Relaxed structures from a DFT study of these cases:
- tetrakis(dimethylamido)titanium adsorbed on a full inhibitor layer of butanethiol (bound by BuSH + OH* → C4H9S* + H2O; 2.7 per nm²) on amorphous TiO2 with 4.1 OH per nm²
- the reaction O-H* + Ti(NMe2)4 → O-Ti(NMe2)3* + HNMe2 (Ti(NMe2)4 = tetrakis(dimethylamido)titanium) at a full inhibitor layer of butanethiol (bound by BuSH + OH* → C4H9S* + H2O; 2.7 per nm²) on amorphous TiO2 with 4.1 OH per nm²
- the reaction [C4H9S]* + Ti(NMe2)4 → NMe2* + [C4H9S]Ti(NMe2)3 (Ti(NMe2)4 = tetrakis(dimethylamido)titanium) at a full inhibitor layer of butanethiol (bound by BuSH + OH* → C4H9S* + H2O; 2.7 per nm²) on amorphous TiO2 with 4.1 OH per nm²
- tetrakis(dimethylamido)titanium adsorbed on a full inhibitor layer of butanethiol (bound by BuSH + OH* → C4H9S* + H2O; 2.7 per nm²), less one molecule per cell, on amorphous TiO2 with 4.1 OH per nm²
- the reaction O-H* + Ti(NMe2)4 → O-Ti(NMe2)3* + HNMe2 (Ti(NMe2)4 = tetrakis(dimethylamido)titanium) at a full inhibitor layer of butanethiol (bound by BuSH + OH* → C4H9S* + H2O; 2.7 per nm²), less one molecule per cell, on amorphous TiO2 with 4.1 OH per nm²
- the reaction [C4H9S]* + Ti(NMe2)4 → NMe2* + [C4H9S]Ti(NMe2)3 (Ti(NMe2)4 = tetrakis(dimethylamido)titanium) at a full inhibitor layer of butanethiol (bound by BuSH + OH* → C4H9S* + H2O; 2.7 per nm²), less one molecule per cell, on amorphous TiO2 with 4.1 OH per nm²

They can include metastable forms and reference structures, such as a clean host or a free molecule. Learned potentials proposed many of the starting structures, and made any amorphous part.

A slab (C24H62N4O71S4Ti37), relaxed in r2SCAN+rVV10 with the first 47 atoms held:
202
Lattice="13 0 0 -6.5 11.2583 0 0 0 32.5" pbc="T T F"
O 7.145 3.862 6
O -3.152 5.491 6.403
O 4.19 3.112 6.476
O 3.922 0.177 6.751
Ti 8.773 4.061 6.781
O -2.293 8.465 6.923
O 9.6 2.466 7.042
Ti 5.65 3.967 7.07
Ti -2.344 6.75 7.476
Ti 3.905 1.723 7.724
O 5.365 5.664 7.66
Ti -2.189 10.043 7.885
O -0.652 6.258 7.987
Ti 9.406 1.253 8.396
O 8.118 4.448 8.43
O 4.618 8.38 8.356
O 4.009 11.092 8.418
O 5.609 2.754 8.466
O 7.615 0.843 8.588
O 2.293 1.978 8.579
O -0.467 9.516 8.633
O -3.709 9.711 8.83
Ti 5.281 6.845 9.042
O 4.681 0.531 9.054
O -3.212 6.684 9.059
O 7.301 7.459 9.077
O 1.489 4.777 9.332
O 6.505 10.214 9.358
Ti 4.756 9.804 9.48
Ti 6.247 1.338 9.596
Ti 8.244 5.801 9.605
Ti 0.101 5.889 9.558
Ti -5.105 9.102 9.731
O 9.809 2.031 9.945
O 3.756 6.204 9.909
Ti 1.299 1.832 10.098
Ti 0.307 9.35 10.187
O 2.165 9.78 10.227
O -0.526 1.768 10.281
O 6.402 5.481 10.282
O 0.693 7.411 10.531
Ti 2.87 4.807 10.566
O -1.097 5.112 10.661
O 4.293 3.589 10.766
O 5.373 8.192 10.752
O -0.17 11.157 10.923
O 1.778 0.325 10.963
O 6.807 2.574 11.062
Ti 10.972 1.428 11.209
O 8.905 5.057 11.156
O 1.809 3.088 11.332
O -1.361 8.973 11.278
O 4.426 10.704 11.266
Ti 5.807 4.226 11.419
O -4.377 8.854 11.46
Ti -2.446 4.969 11.838
Ti 2.697 10.137 11.947
O 8.904 0.734 12.132
O 10.761 3.085 12.127
O 1.934 5.52 12.093
O 4.633 5.583 12.301
Ti 1.515 7.3 12.278
Ti 5.061 7.492 12.347
O 3.129 8.124 12.312
Ti -2.788 8.625 12.325
O 0.952 9.359 12.444
O -2.448 6.798 12.516
Ti 2.149 0.003 12.711
Ti 7.579 1.871 12.655
Ti -0.664 10.489 12.69
O -2.645 10.645 12.758
O 6.804 6.92 12.948
O 11.818 1.168 13.165
Ti 1.81 3.342 13.204
O 6.112 3.835 13.331
O 6.444 0.713 13.529
O 2.107 1.586 13.516
O 5.485 8.927 13.478
O 8.438 2.993 13.734
O -5.614 10.324 13.687
O -2.142 4.813 13.778
Ti -1.534 3.021 13.92
O 0.485 6.871 13.85
Ti 5.452 10.782 13.933
O 0.214 3.608 13.975
H 0.234 5.938 13.951
Ti 7.308 8.271 14.003
O -1.149 9.168 14.013
O 3.52 10.42 14.007
Ti 4.667 4.925 14.08
O -3.784 8.187 14.068
O 3.166 3.959 14.24
Ti -2.896 6.481 14.421
O 4.167 6.69 14.507
Ti 7.477 4.228 14.858
O 8.639 5.596 15.057
Ti -0.304 8.219 15.26
O 1.492 8.822 15.338
H 1.929 0.505 15.522
O 10.714 2.64 15.499
O 5.894 5.126 15.507
O -1.636 6.925 15.6
Ti 2.993 9.707 15.618
H 4.372 0.969 15.711
O 6.761 7.789 15.654
H 2.077 5.709 15.911
Ti 5.098 7.036 16.02
H -3.695 10.346 16.071
S 12.148 0.16 16.163
O 7.847 3.232 16.32
C 2.495 0.101 16.361
H 1.306 3.524 16.406
O 4.163 8.614 16.369
C 3.717 0.979 16.586
Ti 9.368 2.304 16.707
H 3.425 2.015 16.771
H 7.027 9.52 16.781
C 1.631 5.6 16.903
H 0.613 6.02 16.85
C 6.791 10.474 17.244
S 8.675 0.051 17.265
C 1.531 4.126 17.291
H 4.312 0.644 17.439
S -0.408 9.155 17.406
C 1.549 0.019 17.551
H 2.514 3.8 17.648
H 8.844 4.886 17.605
H 2.327 7.502 17.648
H 5.911 2.249 17.762
H 1.28 1.028 17.881
H -0.531 4.018 17.926
C 2.423 6.445 17.893
H 8.138 7.153 17.853
H -2.627 8.293 17.868
S 4.209 6.011 17.959
H -2.351 6.261 18.046
H -2.511 10.032 18.086
H 6.211 10.27 18.148
O 9.778 2.862 18.259
C 0.466 3.87 18.349
H 6.297 3.868 18.323
H 6.874 5.979 18.279
C -2.001 9.089 18.276
H -4.459 10.792 18.404
N 8.825 5.263 18.55
H 4.238 11.244 18.518
C 7.855 6.364 18.558
H 0.51 2.847 18.727
C 6.036 2.861 18.661
H 3.434 8.913 18.698
C 3.198 11.044 18.781
C -2.811 5.725 18.881
H 2.052 6.311 18.912
H -2.177 4.871 19.121
H 5.064 2.936 19.17
H 0.575 4.539 19.208
H 6.577 0.284 19.292
C 3.021 9.663 19.375
H 9.367 0.571 19.465
N 7.052 2.318 19.539
H 1.954 9.441 19.493
H 7.778 6.773 19.564
H 11.403 2.372 19.72
H -2.869 6.384 19.745
Ti 8.526 3.452 19.827
C -1.762 8.927 19.771
H -1.329 7.94 19.971
C 6.689 1.035 20.089
H -1.003 9.651 20.086
H -3.812 8.463 20.262
H -3.395 10.153 20.433
H 5.728 1.095 20.624
H 3.974 7.401 20.644
C -3.02 9.139 20.606
H 4.795 9.777 20.592
C 3.729 9.549 20.723
H 7.45 0.687 20.789
C 11.152 2.237 20.769
H 5.737 4.199 20.922
H 11.367 1.193 21.046
N 9.761 2.562 21.011
N 7.775 4.624 21.179
H 6.086 5.905 21.231
C 3.571 8.158 21.322
H -1.181 2.868 21.376
H 3.337 10.307 21.411
C 6.384 4.874 21.479
H 2.516 7.926 21.489
H 8.474 6.558 21.724
H 9.684 5.258 21.789
C 8.629 5.491 21.957
C -2.769 8.933 22.093
H -2.398 7.924 22.293
H 4.089 8.07 22.279
C 9.422 2.308 22.399
H -2.019 9.638 22.459
H 9.592 1.25 22.65
H 8.378 2.546 22.595
H 6.183 4.737 22.553
H -3.678 9.076 22.68
H 8.432 5.378 23.035
H 10.048 2.901 23.083

A slab (C22H55N3O71S4Ti37), relaxed in r2SCAN+rVV10 with the first 47 atoms held:
192
Lattice="13 0 0 -6.5 11.2583 0 0 0 32.5" pbc="T T F"
O 7.145 3.862 6
O -3.152 5.491 6.403
O 4.19 3.112 6.476
O 3.922 0.177 6.751
Ti 8.773 4.061 6.781
O -2.293 8.465 6.923
O 9.6 2.466 7.042
Ti 5.65 3.967 7.07
Ti -2.344 6.75 7.476
Ti 3.905 1.723 7.724
O 5.365 5.664 7.66
Ti -2.189 10.043 7.885
O -0.652 6.258 7.987
Ti 9.406 1.253 8.396
O 8.118 4.448 8.43
O 4.618 8.38 8.356
O 4.009 11.092 8.418
O 5.609 2.754 8.466
O 7.615 0.843 8.588
O 2.293 1.978 8.579
O -0.467 9.516 8.633
O -3.709 9.711 8.83
Ti 5.281 6.845 9.042
O 4.681 0.531 9.054
O -3.212 6.684 9.059
O 7.301 7.459 9.077
O 1.489 4.777 9.332
O 6.505 10.214 9.358
Ti 4.756 9.804 9.48
Ti 6.247 1.338 9.596
Ti 8.244 5.801 9.605
Ti 0.101 5.889 9.558
Ti -5.105 9.102 9.731
O 9.809 2.031 9.945
O 3.756 6.204 9.909
Ti 1.299 1.832 10.098
Ti 0.307 9.35 10.187
O 2.165 9.78 10.227
O -0.526 1.768 10.281
O 6.402 5.481 10.282
O 0.693 7.411 10.531
Ti 2.87 4.807 10.566
O -1.097 5.112 10.661
O 4.293 3.589 10.766
O 5.373 8.192 10.752
O -0.17 11.157 10.923
O 1.778 0.325 10.963
O 6.81 2.571 11.061
Ti 10.97 1.427 11.209
O 8.908 5.065 11.157
O -1.374 8.974 11.246
O 1.812 3.08 11.342
O 4.434 10.701 11.279
Ti 5.808 4.222 11.417
O -4.375 8.877 11.471
Ti -2.443 4.972 11.839
Ti 2.687 10.135 11.948
O 8.905 0.736 12.136
O 10.754 3.088 12.123
O 1.922 5.527 12.082
O 4.622 5.568 12.291
Ti 1.53 7.303 12.28
Ti 5.064 7.472 12.34
O 3.135 8.131 12.298
Ti -2.767 8.63 12.328
O 0.95 9.368 12.441
O -2.431 6.799 12.525
Ti 7.583 1.877 12.659
Ti -0.667 10.509 12.676
O -2.643 10.662 12.742
Ti -4.359 11.235 12.709
O 6.802 6.909 12.951
O 11.777 1.171 13.159
Ti 1.796 3.294 13.214
O 6.108 3.834 13.328
O 6.439 0.718 13.528
O 2.112 1.549 13.538
O 5.481 8.915 13.455
O 8.44 3.007 13.726
O -5.623 10.323 13.725
O -2.144 4.803 13.78
Ti -1.576 3.012 13.925
O 0.62 6.949 13.933
O -1.187 9.124 13.924
Ti 5.426 10.76 13.875
O 0.179 3.532 13.964
Ti 7.302 8.261 14.012
O 3.505 10.402 14.019
Ti 4.648 4.921 14.075
H 0.353 6.026 14.067
O -3.79 8.178 14.08
O 3.14 3.955 14.231
Ti -2.875 6.489 14.424
O 4.169 6.69 14.468
Ti 7.469 4.241 14.851
O 8.642 5.587 15.021
Ti -0.324 8.316 15.263
O 1.398 9.087 15.433
O 10.657 2.677 15.548
O 5.895 5.138 15.48
O -1.554 6.912 15.543
O 6.721 7.812 15.658
Ti 2.997 9.797 15.685
Ti 5.07 7.033 16.008
S 12.029 0.095 16.115
H 2.553 0.286 16.085
H 0.49 4.725 16.074
H 1.531 1.702 16.181
H 1.956 6.612 16.236
O 7.809 3.198 16.319
O 4.037 8.543 16.397
H -5.627 9.835 16.489
H 2.01 4.148 16.72
C 2.129 1.014 16.788
H 3.862 2.324 16.766
Ti 9.37 2.484 16.807
C 1.134 4.759 16.957
H -3.281 9.201 17.025
C 6.807 10.519 17.116
C 1.568 6.202 17.174
S -0.889 9.349 17.288
S 8.774 0.182 17.415
C 3.26 1.759 17.481
H 0.685 6.8 17.452
H -2.585 7.666 17.544
C -2.561 8.745 17.711
C 1.224 0.282 17.772
H 6.263 9.916 17.848
H -0.015 3.166 17.862
S 4.282 5.783 17.854
H 3.925 1.057 17.992
C 0.364 4.157 18.125
H 2.879 2.468 18.221
C 2.612 6.432 18.26
H 0.64 1.001 18.358
H 6.202 1.993 18.366
O 9.81 3.189 18.36
H -0.501 4.775 18.384
H 10.943 0.241 18.495
H 2.697 7.496 18.464
H -4.655 10.995 18.49
H 3.836 9.104 18.615
H 6.758 3.632 18.714
H -5.022 8.867 18.743
C 3.444 11.2 18.82
H 0.985 4.048 19.019
C 6.433 2.693 19.178
H 2.326 5.939 19.193
C -2.917 9.072 19.151
H -2.858 10.155 19.309
C 3.441 9.789 19.367
H -4.312 7.471 19.49
C -4.309 8.565 19.515
H 9.607 0.644 19.584
H 2.411 9.482 19.582
H 5.505 2.907 19.726
H -1.109 2.18 19.839
H -2.171 8.628 19.821
H 6.895 0.137 19.884
N 7.457 2.157 20.062
Ti 9.033 3.186 20.088
H 4.733 7.567 20.403
H 5.309 10.017 20.408
C 4.291 9.678 20.63
C 7.082 0.896 20.657
H 6.538 4.823 20.839
H 7.215 6.45 20.81
C 11.712 2.088 20.911
N 8.635 4.885 20.855
C -4.772 9.078 20.872
H -4.825 10.171 20.872
H -3.211 6.653 21.054
H 7.241 8.696 21.138
H 6.161 0.998 21.247
H 11.986 1.07 21.223
N 10.33 2.379 21.216
H -2.3 5.147 21.17
C 7.351 5.442 21.218
C 4.328 8.248 21.156
H 7.874 0.535 21.317
H -0.61 2.784 21.428
C 9.748 5.622 21.425
H 3.323 7.9 21.407
H 3.901 10.357 21.398
H -4.078 8.785 21.665
H 4.943 8.168 22.055
H 7.246 5.515 22.312
H 9.676 5.669 22.522
C 10.035 2.326 22.633
H 8.997 2.614 22.824
H 10.177 1.31 23.03
H 10.686 3 23.209

A slab (C16H38O71S4Ti36), relaxed in r2SCAN+rVV10 with the first 47 atoms held:
165
Lattice="13 0 0 -6.5 11.2583 0 0 0 30" pbc="T T F"
O 7.145 3.862 6
O -3.152 5.491 6.403
O 4.19 3.112 6.476
O 3.922 0.177 6.751
Ti 8.773 4.061 6.781
O -2.293 8.465 6.923
O 9.6 2.466 7.042
Ti 5.65 3.967 7.07
Ti -2.344 6.75 7.475
Ti 3.905 1.723 7.724
O 5.365 5.664 7.66
Ti -2.189 10.043 7.885
O -0.652 6.258 7.987
Ti 9.406 1.253 8.396
O 8.118 4.448 8.43
O 4.618 8.38 8.356
O 4.009 11.092 8.418
O 5.609 2.754 8.466
O 7.615 0.843 8.588
O 2.293 1.978 8.579
O -0.467 9.516 8.633
O -3.709 9.711 8.83
Ti 5.281 6.845 9.042
O 4.681 0.531 9.054
O -3.212 6.684 9.059
O 7.301 7.459 9.077
O 1.489 4.777 9.332
O 6.505 10.214 9.357
Ti 4.756 9.804 9.48
Ti 6.247 1.338 9.596
Ti 8.244 5.801 9.605
Ti 0.101 5.889 9.558
Ti -5.105 9.102 9.731
O 9.809 2.031 9.945
O 3.756 6.204 9.909
Ti 1.299 1.832 10.098
Ti 0.307 9.35 10.187
O 2.165 9.78 10.227
O -0.526 1.768 10.281
O 6.402 5.481 10.282
O 0.693 7.411 10.531
Ti 2.87 4.807 10.566
O -1.097 5.112 10.661
O 4.293 3.589 10.766
O 5.373 8.192 10.752
O -0.17 11.157 10.923
O 1.778 0.325 10.963
O 6.791 2.581 11.089
Ti 10.989 1.415 11.198
O 8.911 5.055 11.162
O 1.807 3.083 11.337
O -1.345 8.969 11.331
O 4.388 10.719 11.253
Ti 5.798 4.262 11.447
O -4.417 8.722 11.427
Ti -2.44 4.933 11.839
Ti 2.682 10.123 11.94
O 1.944 5.523 12.098
O 8.816 0.708 12.206
O 10.69 3.043 12.162
O 4.645 5.617 12.306
Ti 1.538 7.312 12.289
O 3.142 8.165 12.327
Ti -2.866 8.56 12.296
Ti 5.091 7.533 12.383
O -2.395 6.763 12.513
O 0.957 9.35 12.45
Ti 2.186 0.085 12.728
Ti 7.485 1.839 12.679
Ti -0.726 10.398 12.675
O -2.689 10.541 12.751
O 6.807 6.949 12.992
O 11.907 1.177 13.066
Ti 1.875 3.391 13.212
O 6.217 3.94 13.353
O 6.272 0.755 13.461
O 5.548 9.002 13.453
O 2.255 1.648 13.569
O -5.529 10.351 13.646
O -2.136 4.749 13.781
Ti -1.462 2.959 13.893
O 0.597 6.959 13.912
O 0.267 3.597 13.959
H 0.334 6.032 14.034
O -3.719 8.185 14.04
Ti 7.344 8.316 14.02
Ti 5.511 10.835 13.974
O 8.309 2.711 14.095
Ti 4.702 5.053 14.127
O -1.021 9.314 14.164
O 3.623 10.501 14.154
O 3.193 4.088 14.252
Ti -2.838 6.442 14.402
O 4.258 6.814 14.481
H 7.225 0.349 14.88
Ti 7.422 4.307 14.999
O 8.619 5.621 14.968
O 10.658 2.438 15.373
Ti -0.268 8.265 15.397
O 7.991 0.367 15.489
O -1.538 6.854 15.514
O 5.908 5.15 15.573
O 1.458 8.911 15.626
O 6.785 7.948 15.677
H 3.873 0.163 15.817
Ti 8.948 1.995 15.837
Ti 2.848 10.014 15.755
H -4.755 10.463 15.787
H 1.966 1.805 16.033
H 4.369 2.601 15.975
S 12.625 0.315 16.062
Ti 5.055 7.361 16.062
H 0.01 4.593 16.322
O 4.11 8.846 16.398
O 7.965 3.313 16.494
C -5.186 11.086 16.569
C 3.668 0.709 16.748
H 1.748 6.485 16.72
C 2.184 1.061 16.803
H 5.621 1.65 16.794
C 4.566 1.935 16.819
H -3.296 8.94 17.253
H -0.011 3.199 17.399
H 2.28 4.197 17.394
C 0.12 4.283 17.364
H -2.593 7.339 17.497
S -0.9 9.023 17.511
H -5.293 10.474 17.466
H 3.921 0.019 17.556
S 9.728 0.41 17.637
H 4.401 2.513 17.732
H 7.334 0.011 17.821
H 1.934 1.523 17.764
C 1.669 6.223 17.785
H -0.7 4.742 17.923
C 1.471 4.718 17.916
S 4.46 6.093 17.906
C -2.58 8.369 17.852
H 0.782 6.741 18.172
H 2.917 7.876 18.427
C 8.141 0.168 18.54
C 2.878 6.79 18.517
H 7.75 2.253 18.863
H 1.553 4.433 18.972
H 1.767 10.501 19.104
C -2.934 8.425 19.33
H -3.883 10.354 19.347
H 5.706 1.004 19.526
C 7.83 1.34 19.459
H -3.871 7.869 19.46
H 2.828 6.536 19.579
H -2.177 10.39 19.745
H -2.171 7.884 19.901
C -3.1 9.825 19.903
C 6.531 1.127 20.237
H 8.661 1.486 20.158
H 0.128 10.249 20.662
H 6.317 2.043 20.796
C 0.072 11.201 21.195
C -3.448 9.806 21.384
H -4.387 9.275 21.56
H -3.555 10.815 21.785
H -0.823 11.169 21.818
H 7.437 0.008 21.86
H -2.67 9.298 21.96

A slab (C24H62N4O71S4Ti37), relaxed in r2SCAN+rVV10 with the first 47 atoms held:
202
Lattice="13 0 0 -6.5 11.2583 0 0 0 32.5" pbc="T T F"
O 7.145 3.862 6
O -3.152 5.491 6.403
O 4.19 3.112 6.476
O 3.922 0.177 6.751
Ti 8.773 4.061 6.781
O -2.293 8.465 6.923
O 9.6 2.466 7.042
Ti 5.65 3.967 7.07
Ti -2.344 6.75 7.476
Ti 3.905 1.723 7.724
O 5.365 5.664 7.66
Ti -2.189 10.043 7.885
O -0.652 6.258 7.987
Ti 9.406 1.253 8.396
O 8.118 4.448 8.43
O 4.618 8.38 8.356
O 4.009 11.092 8.418
O 5.609 2.754 8.466
O 7.615 0.843 8.588
O 2.293 1.978 8.579
O -0.467 9.516 8.633
O -3.709 9.711 8.83
Ti 5.281 6.845 9.042
O 4.681 0.531 9.054
O -3.212 6.684 9.059
O 7.301 7.459 9.077
O 1.489 4.777 9.332
O 6.505 10.214 9.358
Ti 4.756 9.804 9.48
Ti 6.247 1.338 9.596
Ti 8.244 5.801 9.605
Ti 0.101 5.889 9.558
Ti -5.105 9.102 9.731
O 9.809 2.031 9.945
O 3.756 6.204 9.909
Ti 1.299 1.832 10.098
Ti 0.307 9.35 10.187
O 2.165 9.78 10.227
O -0.526 1.768 10.281
O 6.402 5.481 10.282
O 0.693 7.411 10.531
Ti 2.87 4.807 10.566
O -1.097 5.112 10.661
O 4.293 3.589 10.766
O 5.373 8.192 10.752
O -0.17 11.157 10.923
O 1.778 0.325 10.963
O 6.787 2.576 11.091
Ti 10.992 1.42 11.2
O 8.911 5.046 11.159
O 4.384 10.726 11.249
O 1.796 3.102 11.312
O -1.341 8.969 11.337
O -4.422 8.75 11.435
Ti 5.795 4.274 11.463
Ti -2.441 4.938 11.837
Ti 2.69 10.116 11.926
O 1.949 5.522 12.104
O 8.825 0.695 12.22
O 10.699 3.045 12.166
O 4.666 5.62 12.337
Ti 1.544 7.32 12.275
Ti -2.872 8.572 12.299
Ti 5.119 7.537 12.401
O 3.148 8.175 12.355
O 0.957 9.347 12.444
O -2.416 6.772 12.501
Ti 2.201 0.098 12.729
Ti 7.497 1.842 12.676
Ti -0.718 10.408 12.67
O -2.671 10.553 12.75
O 6.831 6.974 12.979
O 11.942 1.18 13.085
Ti 1.895 3.445 13.186
O 6.277 3.95 13.351
O 5.586 9.059 13.406
O 6.303 0.752 13.463
O 2.305 1.689 13.495
O -5.479 10.391 13.726
O -2.106 4.773 13.773
Ti -1.427 2.978 13.884
O 0.536 6.954 13.854
O 0.294 3.62 13.965
H 0.246 6.032 13.953
O -3.709 8.201 14.049
Ti 7.34 8.336 14.037
Ti 5.562 10.857 14.02
O 8.352 2.67 14.11
O 3.199 4.131 14.223
Ti 4.732 5.089 14.194
O -1.011 9.346 14.189
O 3.684 10.536 14.261
Ti -2.835 6.458 14.397
O 4.395 6.847 14.519
H 7.262 0.322 14.943
Ti 7.468 4.283 14.986
O 8.633 5.636 14.973
H 4.556 1.916 15.159
O 10.725 2.472 15.379
Ti -0.235 8.268 15.364
O -1.549 6.897 15.523
O 1.513 8.892 15.518
O 8.011 0.352 15.571
O 5.963 5.043 15.624
O 6.729 7.939 15.648
H 2.113 1.576 15.684
Ti 9.019 1.991 15.833
H 1.82 6.287 15.762
Ti 2.853 10.021 15.8
H -4.769 10.306 16.013
S 12.657 0.278 16.148
H -2.56 11.03 16.131
C 4.666 1.786 16.238
Ti 5.024 7.339 16.273
H 5.712 1.551 16.45
O 8.069 3.317 16.506
H 1.238 3.93 16.542
H -0.102 5.064 16.502
O 4.094 8.828 16.523
C 2.274 1.053 16.625
C 3.75 0.67 16.729
H 4.424 2.743 16.707
C -5.144 11.094 16.666
C 1.79 5.993 16.813
H -2.967 8.593 16.805
C 0.835 4.826 17.024
S 3.519 5.582 17.224
H 2.005 1.754 17.422
H 1.488 6.857 17.412
H 7.541 5.901 17.545
S -0.712 9.044 17.521
S 9.82 0.468 17.659
H -5.232 10.682 17.673
H 4.003 0.402 17.761
C -2.472 8.588 17.777
H 7.445 8.36 17.899
H 7.531 1.277 18.013
H 6.209 4.909 18.124
H -1.954 6.52 18.067
H -0.165 2.503 18.158
H -1.454 3.692 18.167
N 5.848 7.003 18.208
C 6.748 5.843 18.299
H -3.656 6.878 18.267
H -2.911 9.397 18.369
C 0.515 4.545 18.485
C -2.651 7.252 18.487
H 5.965 9.096 18.529
C 8.269 0.753 18.624
C -0.504 3.424 18.64
C 6.603 8.209 18.583
H 2.021 8.945 18.626
H 4.442 3.399 18.657
H 0.129 5.465 18.939
H 3.769 8.972 18.888
H 1.335 11.047 18.889
H 1.439 4.308 19.024
H 7.226 5.804 19.285
C 2.811 8.781 19.377
H 9.206 2.452 19.554
H 3.012 2.882 19.553
Ti 4.284 6.395 19.624
H 6.986 8.115 19.605
H -0.706 3.197 19.69
C 4.014 3.33 19.654
C 8.63 1.569 19.856
N 2.747 7.447 19.915
H 6.821 2.703 20.005
C -2.483 7.342 19.998
H 0.663 7.453 20.122
H 4.617 2.627 20.245
H -1.515 7.797 20.232
H 2.68 9.54 20.165
N 3.955 4.623 20.299
H -1.804 5.313 20.343
H 9.449 5.506 20.423
H -3.245 8.023 20.398
H 9.291 0.978 20.5
C 7.397 2.014 20.632
C -2.599 5.983 20.674
C 1.564 7.219 20.704
H 6.747 1.151 20.819
H 1.504 6.179 21.023
N 5.33 6.983 21.158
H 6.418 5.194 21.288
H 4.403 8.846 21.442
H 7.388 6.653 21.582
H 1.554 7.863 21.598
C 3.562 4.469 21.687
C 6.396 6.192 21.729
H 8.395 3.557 21.786
H 2.564 4.01 21.764
H -2.543 6.063 21.761
C 5.222 8.249 21.842
H 6.147 8.845 21.754
C 7.755 2.686 21.951
H 4.26 3.811 22.227
H 3.537 5.432 22.196
H 6.865 3.024 22.484
H 8.296 1.998 22.605
H 6.263 6.076 22.817
H 5.045 8.105 22.92

A slab (C14H35NO71S3Ti36), relaxed in r2SCAN+rVV10 with the first 47 atoms held:
160
Lattice="13 0 0 -6.5 11.2583 0 0 0 32.5" pbc="T T F"
O 7.145 3.862 6
O -3.152 5.491 6.403
O 4.19 3.112 6.476
O 3.922 0.177 6.751
Ti 8.773 4.061 6.781
O -2.293 8.465 6.923
O 9.6 2.466 7.042
Ti 5.65 3.967 7.07
Ti -2.344 6.75 7.476
Ti 3.905 1.723 7.724
O 5.365 5.664 7.66
Ti -2.189 10.043 7.885
O -0.652 6.258 7.987
Ti 9.406 1.253 8.396
O 8.118 4.448 8.43
O 4.618 8.38 8.356
O 4.009 11.092 8.418
O 5.609 2.754 8.466
O 7.615 0.843 8.588
O 2.293 1.978 8.579
O -0.467 9.516 8.633
O -3.709 9.711 8.83
Ti 5.281 6.845 9.042
O 4.681 0.531 9.054
O -3.212 6.684 9.059
O 7.301 7.459 9.077
O 1.489 4.777 9.332
O 6.505 10.214 9.358
Ti 4.756 9.804 9.48
Ti 6.247 1.338 9.596
Ti 8.244 5.801 9.605
Ti 0.101 5.889 9.558
Ti -5.105 9.102 9.731
O 9.809 2.031 9.945
O 3.756 6.204 9.909
Ti 1.299 1.832 10.098
Ti 0.307 9.35 10.187
O 2.165 9.78 10.227
O -0.526 1.768 10.281
O 6.402 5.481 10.282
O 0.693 7.411 10.531
Ti 2.87 4.807 10.566
O -1.097 5.112 10.661
O 4.293 3.589 10.766
O 5.373 8.192 10.752
O -0.17 11.157 10.923
O 1.778 0.325 10.963
O 6.788 2.589 11.089
Ti 10.99 1.407 11.194
O 8.906 5.038 11.154
O 4.385 10.716 11.247
O 1.798 3.091 11.332
O -4.443 8.72 11.437
O -1.328 8.961 11.35
Ti 5.795 4.271 11.453
Ti -2.445 4.913 11.829
Ti 2.684 10.123 11.943
O 1.94 5.515 12.106
O 8.82 0.704 12.208
O 10.691 3.029 12.162
O 4.639 5.628 12.31
Ti 1.544 7.316 12.284
O 3.148 8.161 12.343
Ti -2.871 8.546 12.268
Ti 5.101 7.54 12.384
O -2.408 6.748 12.488
O 0.964 9.346 12.452
Ti 2.213 0.107 12.727
Ti 7.491 1.842 12.671
Ti -0.719 10.402 12.693
O -2.676 10.516 12.759
O 6.818 6.963 12.975
O 11.909 1.17 13.07
Ti 1.872 3.429 13.21
O 6.259 0.782 13.442
O 6.227 3.97 13.36
O 5.576 9.036 13.41
O 2.301 1.683 13.534
O -5.501 10.393 13.659
O -2.15 4.735 13.77
Ti -1.464 2.947 13.896
O 0.605 6.976 13.907
Ti 7.383 8.365 13.947
O 0.266 3.589 13.977
H 0.312 6.059 14.026
O -3.681 8.198 14.017
Ti 5.509 10.843 13.999
O 8.3 2.711 14.099
Ti 4.702 5.071 14.139
O 3.638 10.503 14.164
O 3.181 4.12 14.268
O -0.933 9.417 14.259
Ti -2.845 6.429 14.378
O 4.325 6.811 14.543
H 7.227 0.32 14.874
Ti 7.412 4.3 15.011
O 8.604 5.615 14.977
O 10.645 2.416 15.369
O -1.526 6.857 15.442
Ti -0.223 8.264 15.419
O 7.997 0.337 15.474
O 5.877 5.115 15.626
O 6.882 8.051 15.625
H 4.543 2.262 15.736
O 1.509 8.837 15.712
Ti 8.933 1.967 15.829
Ti 2.903 9.962 15.786
H 2.104 1.661 15.868
H -4.813 10.361 15.881
H -2.601 11.126 15.957
S 12.636 0.357 16.084
Ti 5.232 7.358 16.116
O 4.202 8.86 16.363
O 7.952 3.29 16.496
C -5.196 11.073 16.608
C 2.244 1.01 16.731
H 5.712 1.384 16.738
C 4.677 1.731 16.683
H -3.109 8.62 16.652
C 3.704 0.566 16.78
H 4.523 2.448 17.494
H 1.99 1.601 17.617
H -2.51 6.308 17.581
C -2.69 8.452 17.646
S -0.891 8.827 17.581
H -5.319 10.545 17.557
H 3.897 0.002 17.697
S 9.707 0.388 17.654
H 4.974 4.668 17.788
H 0.861 11.021 17.766
N 5.365 6.716 17.885
H 8.887 6.907 17.97
C -3.042 7.065 18.163
H 5.858 8.725 18.287
H -3.118 9.211 18.307
C 8.104 0.069 18.505
C 5.267 5.424 18.513
H 7.434 2.111 18.622
C 5.737 7.772 18.809
H 6.235 5.124 18.941
H 1.784 10.473 19.162
H 5.582 0.537 19.298
C 7.602 1.265 19.297
H 4.533 5.439 19.33
H 6.686 7.532 19.309
H -2.625 4.697 19.557
C -2.758 6.859 19.644
H 4.967 7.917 19.579
H -1.692 7.022 19.83
C 6.301 0.933 20.023
H 8.364 1.586 20.016
H 5.484 2.938 20.008
H 8.768 5.296 19.952
C 9.836 5.468 20.112
H -3.293 7.619 20.226
H 6.478 0.129 20.744
C 5.711 2.147 20.727
H -2.957 5.322 21.174
H 4.787 1.898 21.251
H 6.41 2.559 21.458
